Relaxed structures from a DFT study of Mg on Si's site in Si3N4 (P63/m)

They can include metastable forms and reference structures, such as a clean host or a free molecule. Learned potentials proposed many of the starting structures, and made any amorphous part.

A periodic cell (MgN96Si71, net moment 2 μB), relaxed in HSE06:
168
Lattice="0 -13.1593 0 11.3963 -6.5797 0 -3.7988 6.5797 11.6104" pbc="T T T"
N 8.616 -15.335 0.721
Si 5.378 -14.676 0.719
Si 10.012 -14.303 0.723
N 5.178 -12.957 0.72
N 1.352 -11.208 0.726
N 8.974 -11.169 0.724
Si 7.348 -10.59 0.722
Si -0.22 -10.483 0.726
N 7.38 -8.854 0.723
N -0.015 -8.774 0.727
N 4.689 -8.708 0.73
Mg 9.244 -8.206 0.726
Si 1.577 -8.113 0.733
Si 6.078 -7.714 0.728
N 1.434 -6.395 0.732
N 8.963 -6.21 0.726
N 5.175 -4.602 0.727
Si 3.582 -3.906 0.729
N 1.035 -2.206 0.728
N 3.798 -2.196 0.726
Si 2.407 -1.167 0.727
N 10.384 -17.557 2.191
Si 7.802 -15.808 2.174
N 6.226 -15.108 2.164
N 2.388 -13.375 2.184
N 9.983 -13.357 2.172
Si 5.144 -12.022 2.177
Si 2.19 -11.657 2.18
Si 9.828 -11.622 2.18
N 3.778 -10.972 2.177
N 6.57 -11.038 2.186
Si 3.963 -9.259 2.19
N 2.383 -8.575 2.197
N 6.177 -6.778 2.17
Si 1.396 -5.445 2.18
Si 8.967 -5.369 2.238
Si 5.994 -5.048 2.184
N 0.029 -4.413 2.178
N 2.795 -4.422 2.181
N 7.576 -4.364 2.204
Si 0.249 -2.69 2.219
N 10.137 -8.598 2.368
N 7.608 -8.776 3.55
N 8.614 -15.327 3.622
Si 5.396 -14.676 3.62
Si 10.011 -14.304 3.626
N 5.187 -12.958 3.627
N 1.367 -11.199 3.637
N 8.97 -11.206 3.629
Si -0.207 -10.486 3.649
Si 7.395 -10.5 3.617
N -0.013 -8.773 3.642
N 4.81 -8.752 3.619
Si 1.574 -8.102 3.645
Si 6.22 -7.738 3.619
N 1.416 -6.382 3.638
N 5.166 -4.613 3.635
Si 3.582 -3.905 3.635
N 3.821 -2.197 3.63
Si 2.442 -1.161 3.644
Si 9.238 -8.099 3.653
N 8.983 -6.365 3.651
N 1.101 -2.229 3.672
Si 5.174 -11.999 5.068
Si 2.211 -11.643 5.085
N 3.797 -10.959 5.072
N 6.578 -10.978 5.067
Si 4.009 -9.247 5.078
N 2.423 -8.552 5.086
N -1.401 -6.783 5.078
N 6.196 -6.79 5.069
Si 1.379 -5.424 5.082
Si 8.97 -5.427 5.103
Si -1.587 -5.06 5.08
Si 6.008 -5.062 5.08
N 0 -4.385 5.088
N 2.785 -4.412 5.087
N 7.595 -4.382 5.086
Si 0.22 -2.668 5.091
Si 7.812 -2.669 5.076
N -1.362 -1.953 5.133
N 6.233 -1.962 5.06
N 2.404 -0.204 5.091
N -1.021 2.17 5.092
N 8.626 -15.335 6.518
N 5.2 -12.948 6.51
N 1.373 -11.197 6.535
N 8.967 -11.195 6.529
Si -0.21 -10.49 6.54
Si 7.388 -10.487 6.519
N 0.005 -8.776 6.537
N 7.6 -8.772 6.512
N 4.821 -8.75 6.525
Si 1.592 -8.097 6.535
Si -1.374 -7.734 6.527
Si 6.223 -7.731 6.526
N 1.409 -6.373 6.532
N 5.171 -4.618 6.529
Si 3.59 -3.909 6.534
N 3.804 -2.193 6.545
Si 5.395 -1.511 6.504
Si 2.423 -1.155 6.541
Si 9.191 -8.092 6.555
N 8.993 -6.372 6.552
N 1.024 -2.173 6.551
N 6.235 -1.951 7.928
Si 5.173 -12.005 7.96
N 3.797 -10.962 7.971
N 6.575 -10.982 7.968
Si 4.013 -9.249 7.975
N 2.435 -8.542 7.98
N -1.395 -6.783 7.976
N 6.193 -6.783 7.975
Si 1.376 -5.423 7.978
Si -1.589 -5.063 7.978
Si 6.011 -5.059 7.979
N -0.001 -4.382 7.986
N 2.781 -4.401 7.987
N 7.595 -4.382 7.985
Si 0.209 -2.669 7.992
Si 7.818 -2.666 7.976
N -1.377 -1.974 8.001
N 2.4 -0.211 7.997
Si -2.424 1.158 7.997
Si 2.21 1.516 7.985
N -1.013 2.163 7.987
Si 7.391 -10.484 9.413
N 0.023 -8.777 9.436
N 7.583 -8.771 9.419
N 4.814 -8.746 9.429
Si 1.598 -8.097 9.427
Si -1.356 -7.741 9.422
Si 6.212 -7.723 9.431
N 1.39 -6.38 9.422
N -2.433 -4.62 9.427
N 5.17 -4.627 9.429
Si 3.595 -3.922 9.438
Si -2.225 -1.521 9.436
Si 5.439 -1.52 9.408
Si 2.42 -1.16 9.447
N -2.387 0.198 9.439
N 5.186 0.215 9.411
N 1.369 1.967 9.43
Si -0.216 2.674 9.435
N -2.697 4.351 9.395
N 1.012 -2.174 9.452
N 3.809 -2.197 9.51
N 6.338 -2.018 10.694
Si 5.168 -11.949 10.824
Si -3.55 3.89 10.847
N 6.585 -10.976 10.87
N 3.778 -10.943 10.855
Si 4.004 -9.229 10.879
N 2.428 -8.528 10.884
N -1.411 -6.796 10.881
N 6.183 -6.777 10.884
Si 1.345 -5.443 10.873
Si -1.61 -5.077 10.883
Si 6.029 -5.042 10.88
N 2.771 -4.46 10.869
N -0.021 -4.393 10.883
N 7.626 -4.413 10.892
Si 0.164 -2.68 10.879
N -1.416 -1.996 10.882
N 2.379 -0.198 10.896
Si -2.404 1.135 10.895
Si 2.196 1.532 10.881
N -1.004 2.157 10.889

A periodic cell (MgN96Si71, charge -1, net moment 1 μB), relaxed in HSE06:
168
Lattice="0 -13.1593 0 11.3963 -6.5797 0 -3.7988 6.5797 11.6104" pbc="T T T"
N 8.617 -15.344 0.732
Si 5.386 -14.687 0.735
Si 9.996 -14.271 0.74
N 5.215 -12.959 0.733
N 1.38 -11.194 0.719
Si -0.208 -10.488 0.714
Si 7.384 -10.465 0.738
N 0.001 -8.768 0.655
N 4.827 -8.768 0.728
N 7.588 -8.753 0.727
Si 1.596 -8.085 0.716
Si 9.186 -8.099 0.731
Si 6.21 -7.725 0.716
N 1.434 -6.366 0.73
N 9.005 -6.377 0.732
N 5.158 -4.621 0.725
Si 3.58 -3.913 0.725
N 1.015 -2.15 0.736
N 3.796 -2.201 0.749
Si 2.43 -1.158 0.742
N 8.979 -11.093 0.765
N 10.381 -17.562 2.167
Si 7.814 -15.831 2.176
N 6.224 -15.131 2.187
N 2.396 -13.36 2.186
N 9.973 -13.363 2.229
Si 5.18 -12.006 2.179
Si 2.207 -11.639 2.177
Si 9.8 -11.639 2.184
N 3.796 -10.97 2.171
N 6.574 -10.978 2.186
Si 4.006 -9.258 2.173
N 2.42 -8.553 2.168
N 10.024 -8.541 2.184
N 6.18 -6.781 2.16
Si 1.379 -5.424 2.179
Si 8.974 -5.423 2.175
Si 6.003 -5.056 2.173
N 0 -4.387 2.182
N 2.773 -4.397 2.181
N 7.595 -4.388 2.19
Si 0.208 -2.672 2.177
N 8.615 -15.343 3.64
Si 5.392 -14.676 3.634
Si 10.007 -14.313 3.648
N 5.211 -12.951 3.631
N 1.368 -11.187 3.624
N 8.97 -11.184 3.644
Si -0.215 -10.483 3.622
Si 7.387 -10.484 3.637
N -0.003 -8.77 3.608
N 4.812 -8.761 3.617
N 7.594 -8.769 3.639
Si 1.589 -8.099 3.621
Si 9.186 -8.095 3.631
Si 6.207 -7.732 3.605
N 1.415 -6.375 3.628
N 9.011 -6.372 3.626
N 5.168 -4.603 3.619
Si 3.587 -3.901 3.627
N 1.015 -2.17 3.629
N 3.798 -2.186 3.638
Si 2.418 -1.15 3.634
N 6.174 -6.785 5.026
Si 5.176 -12.002 5.082
Si 2.206 -11.633 5.076
N 3.796 -10.966 5.063
N 6.582 -10.981 5.091
Si 4.013 -9.249 5.082
N 2.421 -8.555 5.068
N -1.402 -6.783 5.094
Si 1.382 -5.427 5.079
Si 8.974 -5.424 5.077
Si -1.59 -5.062 5.086
Si 5.999 -5.06 5.076
N 0 -4.389 5.081
N 2.774 -4.397 5.076
N 7.595 -4.39 5.085
Si 0.21 -2.676 5.076
Si 7.805 -2.676 5.087
N -1.377 -1.97 5.083
N 6.228 -1.96 5.082
N 2.381 -0.198 5.078
N -1.024 2.179 5.07
N 8.613 -15.314 6.531
N 5.205 -12.956 6.525
N 1.359 -11.201 6.524
N 8.98 -11.192 6.544
Si -0.22 -10.494 6.527
Si 7.391 -10.488 6.545
N -0.004 -8.783 6.508
N 4.817 -8.763 6.525
Si 1.586 -8.108 6.522
Si 9.194 -8.085 6.537
Si -1.371 -7.74 6.531
Si 6.198 -7.691 6.515
N 1.417 -6.38 6.525
N 9.033 -6.366 6.525
N 5.178 -4.514 6.495
Si 3.585 -3.884 6.523
N 1.029 -2.184 6.521
N 3.789 -2.171 6.533
Si 5.388 -1.518 6.531
Si 2.413 -1.143 6.528
N 7.6 -8.768 6.598
N 6.249 -6.646 7.781
N 3.781 -10.994 7.936
Si 6.019 -5.02 7.943
Si 5.16 -12.011 7.979
N 6.593 -11.023 7.984
Si 3.997 -9.266 7.996
N 2.398 -8.572 7.961
N -1.366 -6.8 7.977
Si 1.403 -5.439 7.982
Si -1.565 -5.088 7.979
N 0.017 -4.399 7.98
N 2.792 -4.405 7.979
N 7.613 -4.333 7.991
Si 0.238 -2.69 7.974
Si 7.817 -2.637 7.991
N -1.328 -1.951 7.97
N 6.228 -1.944 7.985
N 2.367 -0.211 7.982
Si -2.447 1.166 7.978
Si 2.199 1.514 7.976
N -1.025 2.174 7.98
Si 7.419 -10.597 9.435
N 4.707 -8.856 9.434
N 7.753 -8.894 9.433
N 0.006 -8.781 9.435
Si 1.606 -8.119 9.434
Si -1.354 -7.731 9.44
Mg 6.191 -7.628 9.433
N 1.432 -6.386 9.434
N -2.404 -4.719 9.436
N 5.196 -4.588 9.435
Si 3.611 -3.915 9.435
N 1.033 -2.195 9.43
N 3.8 -2.193 9.434
Si -2.115 -1.495 9.432
Si 5.386 -1.514 9.436
Si 2.421 -1.159 9.429
N -2.389 0.208 9.433
N 5.189 0.206 9.434
N 1.367 1.962 9.43
Si -0.216 2.667 9.432
N -2.779 4.457 9.438
Si 5.16 -12.011 10.89
N 3.781 -10.995 10.929
N 6.592 -11.024 10.884
Si 3.998 -9.267 10.871
N 2.398 -8.572 10.906
N -1.366 -6.8 10.903
Si 1.402 -5.439 10.886
Si -1.565 -5.088 10.894
Si 6.019 -5.019 10.926
N 0.017 -4.4 10.884
N 2.793 -4.406 10.891
N 7.614 -4.332 10.884
Si 0.238 -2.691 10.886
Si 7.817 -2.636 10.885
N -1.328 -1.951 10.893
N 6.227 -1.945 10.888
N 2.368 -0.212 10.874
Si -2.446 1.166 10.888
Si 2.199 1.513 10.885
N -1.025 2.175 10.883
N 6.247 -6.646 11.085

A periodic cell (MgN96Si71, charge -2), relaxed in HSE06:
168
Lattice="0 -13.1593 0 11.3963 -6.5797 0 -3.7988 6.5797 11.6104" pbc="T T T"
N 8.616 -15.342 0.736
Si 5.386 -14.688 0.734
N 5.212 -12.96 0.732
N 1.376 -11.192 0.72
Si -0.214 -10.473 0.712
Si 7.385 -10.466 0.736
N 4.835 -8.776 0.73
N 7.59 -8.754 0.718
Si 1.59 -8.095 0.715
Si 9.186 -8.097 0.728
Si 6.211 -7.727 0.713
N 1.432 -6.368 0.731
N 9 -6.378 0.732
N 5.159 -4.62 0.722
Si 3.578 -3.915 0.722
N 1.017 -2.153 0.734
Si 2.43 -1.158 0.74
Si 10.009 -14.277 0.75
N 8.98 -11.093 0.765
N 0 -8.764 0.754
N 3.796 -2.203 0.751
N 10.379 -17.568 2.173
Si 7.816 -15.831 2.176
N 6.224 -15.131 2.188
N 2.394 -13.36 2.185
N 9.965 -13.358 2.238
Si 5.178 -12.006 2.178
Si 2.204 -11.636 2.173
Si 9.798 -11.638 2.187
N 3.796 -10.971 2.173
N 6.576 -10.984 2.184
Si 4.008 -9.257 2.173
N 2.428 -8.549 2.174
N 10.028 -8.538 2.18
N 6.176 -6.78 2.155
Si 1.377 -5.428 2.175
Si 8.975 -5.425 2.176
Si 6.003 -5.056 2.171
N -0.001 -4.386 2.184
N 2.772 -4.399 2.18
N 7.594 -4.388 2.191
Si 0.209 -2.673 2.175
N 8.615 -15.342 3.642
Si 5.392 -14.677 3.634
N 5.207 -12.953 3.63
N 1.367 -11.187 3.624
N 8.97 -11.178 3.647
Si -0.219 -10.482 3.623
Si 7.385 -10.482 3.637
N -0.004 -8.77 3.639
N 4.816 -8.765 3.618
N 7.594 -8.769 3.608
Si 1.589 -8.102 3.622
Si 9.186 -8.097 3.63
Si 6.208 -7.732 3.601
N 1.413 -6.376 3.628
N 9.005 -6.374 3.627
N 5.168 -4.598 3.615
Si 3.586 -3.902 3.625
N 1.019 -2.173 3.626
N 3.797 -2.187 3.638
Si 2.418 -1.15 3.632
Si 10.009 -14.311 3.653
N 6.165 -6.781 5.017
Si 5.178 -12.002 5.083
Si 2.205 -11.633 5.075
N 3.796 -10.967 5.062
N 6.582 -10.988 5.086
Si 4.016 -9.25 5.083
N 2.423 -8.555 5.07
N -1.406 -6.78 5.099
Si 1.38 -5.428 5.078
Si 8.972 -5.429 5.081
Si -1.594 -5.057 5.092
Si 5.998 -5.061 5.074
N 0 -4.389 5.079
N 2.775 -4.4 5.075
N 7.594 -4.39 5.084
Si 0.211 -2.675 5.076
Si 7.806 -2.678 5.088
N -1.368 -1.965 5.076
N 6.229 -1.959 5.082
N 2.38 -0.198 5.077
N -1.025 2.176 5.073
N 8.614 -15.316 6.532
N 5.201 -12.957 6.525
N 1.36 -11.201 6.524
N 8.976 -11.189 6.545
Si -0.222 -10.496 6.53
Si 7.385 -10.473 6.547
N -0.004 -8.784 6.516
N 4.817 -8.762 6.523
N 7.599 -8.764 6.498
Si 1.586 -8.109 6.523
Si 9.189 -8.095 6.537
Si -1.371 -7.739 6.535
Si 6.211 -7.698 6.505
N 1.415 -6.38 6.525
N 9.029 -6.369 6.525
N 5.179 -4.514 6.495
Si 3.586 -3.886 6.523
N 1.037 -2.192 6.517
N 3.791 -2.173 6.532
Si 5.388 -1.516 6.533
Si 2.413 -1.146 6.527
N 6.239 -6.657 7.778
N 3.785 -10.992 7.937
Si 6.019 -5.034 7.944
Si 5.176 -12.002 7.98
N 6.592 -11.018 7.982
Si 4.005 -9.261 7.999
N 2.398 -8.573 7.962
N -1.364 -6.799 7.978
Si 1.396 -5.435 7.982
Si -1.576 -5.082 7.987
N 0.014 -4.397 7.978
N 2.794 -4.409 7.979
N 7.613 -4.34 7.989
Si 0.227 -2.681 7.973
Si 7.817 -2.645 7.991
N -1.317 -1.936 7.963
N 6.23 -1.944 7.985
N 2.367 -0.212 7.98
Si -2.447 1.15 7.986
Si 2.204 1.515 7.975
N -1.026 2.171 7.981
Si 7.427 -10.507 9.435
N 7.765 -8.901 9.431
N 0.006 -8.782 9.437
N 4.704 -8.835 9.434
Si 1.607 -8.119 9.434
Si -1.356 -7.729 9.441
Mg 6.264 -7.67 9.433
N 1.429 -6.386 9.434
N -2.415 -4.732 9.437
N 5.197 -4.591 9.435
Si 3.614 -3.917 9.434
N 1.038 -2.203 9.429
N 3.802 -2.194 9.431
Si -2.184 -1.546 9.431
Si 5.387 -1.51 9.435
Si 2.419 -1.163 9.427
N -2.391 0.199 9.433
N 5.187 0.207 9.434
N 1.368 1.962 9.429
Si -0.217 2.665 9.432
N -2.778 4.452 9.438
Si 5.175 -12.002 10.889
N 3.784 -10.992 10.928
N 6.592 -11.018 10.887
Si 4.005 -9.261 10.87
N 2.398 -8.573 10.907
N -1.364 -6.799 10.905
Si 1.396 -5.435 10.885
Si -1.576 -5.082 10.887
Si 6.019 -5.033 10.926
N 0.014 -4.398 10.887
N 2.795 -4.41 10.89
N 7.613 -4.339 10.885
Si 0.227 -2.682 10.886
Si 7.817 -2.644 10.884
N -1.318 -1.937 10.9
N 6.23 -1.944 10.886
N 2.366 -0.213 10.872
Si -2.446 1.15 10.88
Si 2.204 1.514 10.883
N -1.026 2.173 10.883
N 6.239 -6.657 11.088

A periodic cell (MgN96Si71, net moment 2 μB), relaxed in DD-r2SCAN (24.8% exact exchange):
168
Lattice="0 -13.1054 0 11.3496 -6.5527 0 -3.7832 6.5527 11.5686" pbc="T T T"
N 8.579 -15.273 0.719
Si 5.357 -14.613 0.717
Si 9.971 -14.247 0.721
N 5.16 -12.901 0.718
N 1.351 -11.163 0.724
N 8.942 -11.125 0.722
Si 7.322 -10.554 0.72
Si -0.214 -10.441 0.724
N 7.352 -8.816 0.721
N -0.014 -8.739 0.725
N 4.67 -8.675 0.727
Mg 9.214 -8.178 0.723
Si 1.571 -8.078 0.731
Si 6.047 -7.68 0.725
N 1.429 -6.368 0.73
N 8.929 -6.184 0.723
N 5.156 -4.586 0.725
Si 3.571 -3.891 0.727
N 1.03 -2.199 0.725
N 3.784 -2.187 0.724
Si 2.396 -1.166 0.725
N 10.345 -17.489 2.182
Si 7.768 -15.743 2.166
N 6.2 -15.046 2.157
N 2.379 -13.323 2.176
N 9.943 -13.306 2.165
Si 5.127 -11.97 2.169
Si 2.183 -11.612 2.173
Si 9.791 -11.578 2.173
N 6.546 -10.989 2.178
N 3.764 -10.927 2.169
Si 3.945 -9.221 2.183
N 2.373 -8.539 2.189
N 6.156 -6.752 2.163
Si 1.393 -5.421 2.173
Si 8.931 -5.342 2.239
Si 5.971 -5.029 2.176
N 0.031 -4.396 2.17
N 2.787 -4.403 2.174
N 7.546 -4.346 2.192
Si 0.246 -2.679 2.211
N 10.096 -8.56 2.362
N 7.578 -8.74 3.54
N 8.578 -15.267 3.608
Si 5.374 -14.613 3.607
Si 9.97 -14.248 3.613
N 5.168 -12.902 3.613
N 1.365 -11.155 3.624
N 8.936 -11.162 3.617
Si 7.37 -10.456 3.605
Si -0.202 -10.445 3.636
N -0.012 -8.738 3.628
N 4.79 -8.716 3.606
Si 1.568 -8.067 3.632
Si 9.199 -8.065 3.64
Si 6.196 -7.709 3.607
N 1.411 -6.354 3.625
N 8.945 -6.337 3.64
N 5.149 -4.596 3.622
Si 3.572 -3.89 3.622
N 3.806 -2.188 3.616
Si 2.431 -1.16 3.63
N 1.096 -2.222 3.659
Si 5.156 -11.948 5.049
N 6.554 -10.932 5.049
N 6.206 -1.953 5.042
Si 2.204 -11.599 5.067
N 3.783 -10.914 5.054
Si 3.991 -9.209 5.06
N 2.412 -8.517 5.067
N -1.394 -6.758 5.06
N 6.172 -6.764 5.052
Si 1.376 -5.4 5.063
Si 8.936 -5.403 5.087
Si -1.578 -5.043 5.062
Si 5.985 -5.044 5.063
N 0.001 -4.368 5.07
N 2.777 -4.394 5.069
N 7.565 -4.364 5.069
Si 0.217 -2.657 5.073
Si 7.779 -2.658 5.058
N -1.357 -1.944 5.115
N 2.396 -0.206 5.073
N -1.014 2.162 5.074
N 8.59 -15.274 6.494
N 5.18 -12.893 6.486
N 1.371 -11.153 6.512
N 8.934 -11.151 6.506
Si -0.206 -10.448 6.517
Si 7.362 -10.444 6.496
N 0.007 -8.74 6.513
N 4.8 -8.715 6.502
N 7.57 -8.737 6.491
Si 1.585 -8.061 6.512
Si 9.154 -8.058 6.532
Si -1.369 -7.706 6.504
Si 6.197 -7.702 6.503
N 1.405 -6.345 6.509
N 8.957 -6.344 6.53
N 5.153 -4.6 6.506
Si 3.579 -3.893 6.51
N 1.02 -2.165 6.528
N 3.79 -2.185 6.519
Si 5.373 -1.503 6.481
Si 2.413 -1.153 6.517
Si 5.155 -11.954 7.929
N 3.783 -10.917 7.942
N 6.551 -10.937 7.94
Si 3.995 -9.212 7.947
N -1.387 -6.758 7.947
N 6.169 -6.759 7.948
Si 1.374 -5.398 7.95
Si -1.58 -5.046 7.949
Si 7.784 -2.655 7.947
N 6.209 -1.942 7.899
N 2.424 -8.507 7.952
Si 5.988 -5.041 7.951
N 0 -4.364 7.958
N 2.773 -4.382 7.958
N 7.565 -4.365 7.957
Si 0.208 -2.658 7.963
N -1.373 -1.965 7.973
N 2.392 -0.212 7.968
Si -2.411 1.155 7.969
Si 2.203 1.507 7.956
N -1.006 2.155 7.958
Si 7.365 -10.443 9.379
N 0.024 -8.741 9.402
N 4.794 -8.713 9.396
N 7.554 -8.737 9.388
Si 1.592 -8.062 9.393
Si -1.351 -7.712 9.388
Si 6.186 -7.695 9.397
N 1.386 -6.351 9.389
N -2.419 -4.602 9.393
N 5.152 -4.61 9.396
Si 3.585 -3.905 9.403
N 1.007 -2.165 9.419
Si -2.216 -1.513 9.403
Si 5.416 -1.513 9.374
Si 2.412 -1.158 9.412
N -2.376 0.199 9.406
N 5.164 0.217 9.375
N 1.368 1.957 9.396
Si -0.21 2.662 9.401
N -2.687 4.332 9.361
N 3.795 -2.189 9.473
N 6.312 -2.008 10.653
Si 5.148 -11.894 10.776
N 3.763 -10.899 10.82
N 6.562 -10.935 10.833
Si 3.985 -9.19 10.84
N 2.417 -8.493 10.845
N -1.403 -6.771 10.842
N 6.159 -6.753 10.845
Si 1.344 -5.418 10.834
Si -1.6 -5.06 10.844
Si 6.007 -5.025 10.84
N -0.019 -4.376 10.844
N 2.763 -4.438 10.83
Si 0.162 -2.669 10.84
Si 7.812 -2.678 10.808
N -1.411 -1.987 10.843
Si 2.188 1.523 10.842
N -0.996 2.149 10.85
N 7.597 -4.395 10.853
N 2.374 -0.199 10.857
Si -2.391 1.132 10.856

A periodic cell (MgN96Si71, charge -1, net moment 1 μB), relaxed in DD-r2SCAN (24.8% exact exchange):
168
Lattice="0 -13.1054 0 11.3496 -6.5527 0 -3.7832 6.5527 11.5686" pbc="T T T"
N 8.579 -15.284 0.73
Si 5.363 -14.625 0.732
Si 9.955 -14.218 0.738
N 5.192 -12.904 0.73
N 1.376 -11.15 0.717
Si -0.205 -10.445 0.713
Si 7.357 -10.424 0.735
N 0.001 -8.733 0.656
N 4.804 -8.733 0.725
N 7.557 -8.718 0.724
Si 1.586 -8.051 0.715
Si 9.147 -8.064 0.728
Si 6.183 -7.697 0.714
N 1.427 -6.338 0.727
N 8.968 -6.35 0.73
N 5.139 -4.603 0.723
Si 3.568 -3.898 0.723
N 3.78 -2.193 0.746
N 1.009 -2.144 0.733
Si 2.418 -1.157 0.739
N 8.944 -11.051 0.762
N 10.34 -17.49 2.161
Si 7.778 -15.766 2.169
N 6.196 -15.068 2.179
N 2.385 -13.309 2.178
N 9.932 -13.312 2.221
Si 5.16 -11.955 2.171
Si 2.199 -11.595 2.17
Si 9.761 -11.595 2.176
N 3.781 -10.926 2.163
N 6.549 -10.933 2.178
Si 3.987 -9.22 2.166
N 2.408 -8.517 2.161
N 9.981 -8.506 2.175
N 6.154 -6.756 2.152
Si 1.375 -5.4 2.171
Si 8.939 -5.4 2.168
Si 5.979 -5.039 2.166
N 0 -4.369 2.175
N 2.764 -4.379 2.173
N 7.563 -4.371 2.182
Si 0.204 -2.661 2.169
N 8.577 -15.282 3.628
Si 5.368 -14.615 3.621
Si 9.965 -14.258 3.634
N 5.188 -12.897 3.618
N 1.365 -11.144 3.611
N 8.935 -11.14 3.631
Si -0.212 -10.441 3.609
Si 7.359 -10.443 3.623
N -0.003 -8.735 3.598
N 4.79 -8.727 3.604
N 7.563 -8.734 3.623
Si 1.581 -8.064 3.609
Si 9.147 -8.061 3.618
Si 6.179 -7.704 3.592
N 1.408 -6.348 3.616
N 8.973 -6.345 3.614
N 5.149 -4.586 3.606
Si 3.575 -3.887 3.614
N 1.009 -2.163 3.616
N 3.782 -2.179 3.625
Si 2.406 -1.149 3.621
N 3.78 -10.922 5.045
N 6.148 -6.761 5.008
Si 5.157 -11.951 5.064
Si 2.197 -11.589 5.058
N 6.557 -10.936 5.072
Si 3.994 -9.212 5.063
N 2.409 -8.52 5.05
N -1.397 -6.758 5.075
Si 1.378 -5.404 5.061
Si 8.939 -5.401 5.059
Si -1.583 -5.045 5.067
Si 5.976 -5.043 5.058
N 0 -4.372 5.063
N 2.764 -4.378 5.058
N 7.564 -4.373 5.067
Si 0.205 -2.665 5.058
Si 7.77 -2.666 5.069
N -1.374 -1.962 5.065
N 6.2 -1.952 5.064
N 2.371 -0.2 5.06
N -1.018 2.171 5.052
N 8.576 -15.254 6.508
N 5.183 -12.901 6.502
N 1.356 -11.157 6.5
N 8.944 -11.149 6.52
Si -0.216 -10.452 6.504
Si 7.363 -10.445 6.52
N -0.004 -8.747 6.487
N 4.795 -8.73 6.501
Si 1.579 -8.073 6.499
Si 9.154 -8.051 6.512
Si -1.367 -7.711 6.507
Si 6.172 -7.665 6.492
N 1.41 -6.352 6.502
N 8.994 -6.339 6.502
N 5.159 -4.499 6.473
Si 3.573 -3.87 6.499
N 1.021 -2.177 6.498
N 3.774 -2.164 6.51
Si 5.364 -1.51 6.508
Si 2.401 -1.142 6.505
N 7.569 -8.733 6.571
N 6.221 -6.624 7.753
Si 5.14 -11.96 7.95
N 3.765 -10.95 7.908
N 2.386 -8.537 7.933
N -1.361 -6.775 7.949
Si -1.558 -5.071 7.95
Si 5.995 -5.004 7.915
Si 0.233 -2.679 7.945
N -1.327 -1.944 7.941
Si -2.434 1.163 7.949
Si 2.19 1.504 7.947
N 6.567 -10.977 7.955
Si 3.979 -9.229 7.967
Si 1.398 -5.415 7.954
N 0.016 -4.382 7.952
N 2.782 -4.386 7.951
N 7.582 -4.317 7.962
Si 7.781 -2.627 7.962
N 6.2 -1.936 7.957
N 2.358 -0.214 7.954
N -1.018 2.165 7.952
Si 7.389 -10.561 9.401
N 7.72 -8.858 9.399
N 4.685 -8.824 9.4
N 0.006 -8.746 9.401
Si 1.599 -8.083 9.4
Si -1.351 -7.702 9.406
Mg 6.158 -7.597 9.399
N 1.425 -6.358 9.4
N -2.393 -4.7 9.403
N 5.176 -4.572 9.401
Si 3.599 -3.9 9.401
N 1.025 -2.188 9.396
N 3.784 -2.185 9.4
Si -2.104 -1.484 9.398
Si 5.363 -1.506 9.402
Si 2.408 -1.157 9.395
N -2.379 0.21 9.399
N 5.168 0.207 9.4
N 1.363 1.952 9.396
Si -0.212 2.655 9.398
N -2.77 4.436 9.404
N 6.567 -10.977 10.846
Si 3.979 -9.229 10.833
Si 1.398 -5.415 10.847
N 0.016 -4.382 10.845
N 7.583 -4.316 10.845
Si 0.233 -2.68 10.848
Si 7.782 -2.626 10.846
N 6.199 -1.937 10.848
N 2.358 -0.215 10.835
Si -2.434 1.164 10.85
Si 2.19 1.503 10.846
N -1.018 2.167 10.844
Si 5.14 -11.961 10.851
N 3.765 -10.951 10.889
N 2.387 -8.536 10.866
N -1.362 -6.775 10.864
Si -1.558 -5.071 10.856
Si 5.995 -5.003 10.887
N 2.783 -4.387 10.852
N -1.327 -1.944 10.854
N 6.22 -6.623 11.046
